Relaxed crystal structures

Ba17HgCr12S36 (P1), relaxed in HSE06:
{"group": "P1", "cell": {"a": 11.919, "b": 11.871, "c": 12.813, "alpha": 90.1, "beta": 89.92, "gamma": 120.05}, "sites": [["Hg", "1a", 0.0275, 0.2802, 0.6442], ["Ba", "1a", 0.9478, 0.6677, 0.4137], ["Ba", "1a", 0.6632, 0.714, 0.5825], ["Ba", "1a", 0.3289, 0.2838, 0.4179], ["Ba", "1a", 0.2821, 0.9431, 0.5821], ["Ba", "1a", 0.7232, 0.0617, 0.4205], ["Ba", "1a", 0.7185, 0.664, 0.9157], ["Ba", "1a", 0.6056, -0.0073, 0.755], ["Ba", "1a", 0.3302, 0.0513, 0.9158], ["Ba", "1a", -0.0104, 0.5994, 0.7358], ["Ba", "1a", 0.9449, 0.2812, 0.9185], ["Ba", "1a", 0.3767, 0.378, 0.7443], ["Ba", "1a", 0.3866, 0.0039, 0.2511], ["Ba", "1a", 0.2851, 0.3352, 0.0838], ["Ba", "1a", 0.0057, 0.3876, 0.2642], ["Ba", "1a", 0.675, 0.9549, 0.0894], ["Ba", "1a", 0.6178, 0.6178, 0.2526], ["Ba", "1a", 0.0515, 0.7154, 0.0795], ["Cr", "1a", 0.0014, 0.0007, 0.2499], ["Cr", "1a", 0.0037, -0.0021, 0.7514], ["Cr", "1a", -0.0001, -0.0006, -0.0009], ["Cr", "1a", 0.0043, 0.0008, 0.4974], ["Cr", "1a", 0.6604, 0.3299, 0.5833], ["Cr", "1a", 0.6663, 0.334, 0.0847], ["Cr", "1a", 0.6671, 0.3357, 0.3353], ["Cr", "1a", 0.66, 0.3286, 0.8342], ["Cr", "1a", 0.3567, 0.6879, 0.9293], ["Cr", "1a", 0.3368, 0.6704, 0.4154], ["Cr", "1a", 0.3259, 0.6583, 0.6591], ["Cr", "1a", 0.3388, 0.6717, 0.1667], ["S", "1a", 0.0343, 0.1681, 0.3763], ["S", "1a", 0.9618, 0.8268, 0.6207], ["S", "1a", 0.8288, 0.8641, 0.3799], ["S", "1a", 0.1747, 0.1287, 0.6212], ["S", "1a", 0.1386, 0.9662, 0.3767], ["S", "1a", 0.8768, 0.05, 0.62], ["S", "1a", 0.8335, 0.3682, 0.4595], ["S", "1a", 0.1674, 0.6422, 0.5364], ["S", "1a", 0.5248, 0.1624, 0.4544], ["S", "1a", 0.4775, 0.8395, 0.5494], ["S", "1a", 0.6324, 0.4729, 0.4553], ["S", "1a", 0.3722, 0.534, 0.5385], ["S", "1a", 0.6912, 0.4991, 0.7122], ["S", "1a", 0.631, 0.1603, 0.9572], ["S", "1a", 0.4885, 0.1883, 0.7144], ["S", "1a", 0.8359, 0.4709, 0.9526], ["S", "1a", 0.7894, 0.2895, 0.712], ["S", "1a", 0.5248, 0.3646, 0.9558], ["S", "1a", 0.4895, 0.6813, 0.7895], ["S", "1a", 0.8282, 0.9659, 0.8756], ["S", "1a", 0.1616, 0.464, 0.7499], ["S", "1a", 0.1378, 0.1705, 0.8783], ["S", "1a", 0.2916, 0.7876, 0.7923], ["S", "1a", 0.0314, 0.8595, 0.8763], ["S", "1a", 0.3689, 0.8443, 0.0481], ["S", "1a", 0.3063, 0.5004, 0.2849], ["S", "1a", 0.1774, 0.5347, 0.0338], ["S", "1a", 0.5067, 0.8113, 0.2889], ["S", "1a", 0.4853, 0.6471, 0.0497], ["S", "1a", 0.1957, 0.6997, 0.2833], ["S", "1a", 0.1705, 0.0315, 0.1199], ["S", "1a", 0.4973, 0.3038, 0.2124], ["S", "1a", 0.8625, 0.8291, 0.1202], ["S", "1a", 0.8069, 0.5053, 0.212], ["S", "1a", 0.9725, 0.1431, 0.1203], ["S", "1a", 0.7024, 0.1987, 0.2137]]}

Ba17PbCr12S36 (C2), relaxed in HSE06:
{"group": "C2", "cell": {"a": 20.486, "b": 11.886, "c": 12.8, "beta": 90.38}, "sites": [["Ba", "2a", 0, 0, 0], ["Ba", "4c", 0.0251, 0.924, 0.6672], ["Ba", "4c", 0.0262, 0.3075, 0.1711], ["Ba", "4c", 0.1376, 0.4237, 0.6616], ["Ba", "4c", 0.1414, 0.8081, 0.1664], ["Ba", "4c", 0.1664, 0.7304, 0.8328], ["Ba", "4c", 0.1674, 0.5029, 0.3321], ["Ba", "4c", 0.1916, 0.4229, 0.9985], ["Ba", "4c", 0.1936, 0.8114, 0.5002], ["Pb", "2b", 0, 0.2184, 0.5], ["Cr", "2a", 0, 0.615, 0], ["Cr", "2b", 0, 0.6176, 0.5], ["Cr", "4c", 0.0005, 0.6162, 0.2505], ["Cr", "4c", 0.1649, 0.117, 0.5827], ["Cr", "4c", 0.1658, 0.1159, 0.3323], ["Cr", "4c", 0.1662, 0.116, 0.834], ["Cr", "4c", 0.1669, 0.1152, 0.083], ["S", "4c", 0.0161, 0.7698, 0.8722], ["S", "4c", 0.0178, 0.4635, 0.3747], ["S", "4c", 0.0691, 0.5135, 0.8704], ["S", "4c", 0.0706, 0.7188, 0.3712], ["S", "4c", 0.078, 0.171, 0.6995], ["S", "4c", 0.0814, 0.0615, 0.2032], ["S", "4c", 0.0854, 0.6709, 0.6288], ["S", "4c", 0.0859, 0.5624, 0.1287], ["S", "4c", 0.0948, 0.0155, 0.4616], ["S", "4c", 0.0968, 0.2163, 0.9608], ["S", "4c", 0.1454, 0.2687, 0.4594], ["S", "4c", 0.1508, 0.9609, 0.9612], ["S", "4c", 0.1819, 0.9624, 0.7047], ["S", "4c", 0.1831, 0.2703, 0.2049], ["S", "4c", 0.234, 0.2197, 0.7044], ["S", "4c", 0.2365, 0.0144, 0.2057], ["S", "4c", 0.2483, 0.6684, 0.0391], ["S", "4c", 0.2486, 0.5644, 0.5374]]}

Ba17SrCr12S36 (C2), relaxed in HSE06:
{"group": "C2", "cell": {"a": 20.508, "b": 11.872, "c": 12.811, "beta": 90.25}, "sites": [["Ba", "2a", 0, 0, 0], ["Ba", "4c", 0.0253, 0.9243, 0.6668], ["Ba", "4c", 0.0259, 0.3078, 0.1682], ["Ba", "4c", 0.14, 0.424, 0.665], ["Ba", "4c", 0.1412, 0.808, 0.1664], ["Ba", "4c", 0.167, 0.5013, 0.3332], ["Ba", "4c", 0.1666, 0.7311, 0.833], ["Ba", "4c", 0.1921, 0.4235, 0.9996], ["Ba", "4c", 0.1925, 0.81, 0.4998], ["Sr", "2b", 0, 0.231, 0.5], ["Cr", "2a", 0, 0.6152, 0], ["Cr", "2b", 0, 0.6157, 0.5], ["Cr", "4c", 0.0001, 0.6152, 0.2504], ["Cr", "4c", 0.1652, 0.1172, 0.5825], ["Cr", "4c", 0.1657, 0.1164, 0.3328], ["Cr", "4c", 0.1659, 0.1166, 0.8327], ["Cr", "4c", 0.1666, 0.1157, 0.0828], ["S", "4c", 0.0163, 0.4601, 0.3734], ["S", "4c", 0.016, 0.7697, 0.8715], ["S", "4c", 0.0694, 0.5139, 0.8712], ["S", "4c", 0.0699, 0.7171, 0.3715], ["S", "4c", 0.0789, 0.171, 0.7012], ["S", "4c", 0.0812, 0.0619, 0.2034], ["S", "4c", 0.0854, 0.6697, 0.6286], ["S", "4c", 0.0856, 0.562, 0.129], ["S", "4c", 0.0955, 0.0163, 0.4614], ["S", "4c", 0.097, 0.2172, 0.9611], ["S", "4c", 0.1463, 0.2705, 0.4608], ["S", "4c", 0.1506, 0.9613, 0.961], ["S", "4c", 0.1821, 0.9622, 0.7042], ["S", "4c", 0.1829, 0.2707, 0.2048], ["S", "4c", 0.235, 0.2186, 0.7042], ["S", "4c", 0.236, 0.0146, 0.2051], ["S", "4c", 0.2483, 0.669, 0.039], ["S", "4c", 0.2487, 0.5647, 0.538]]}
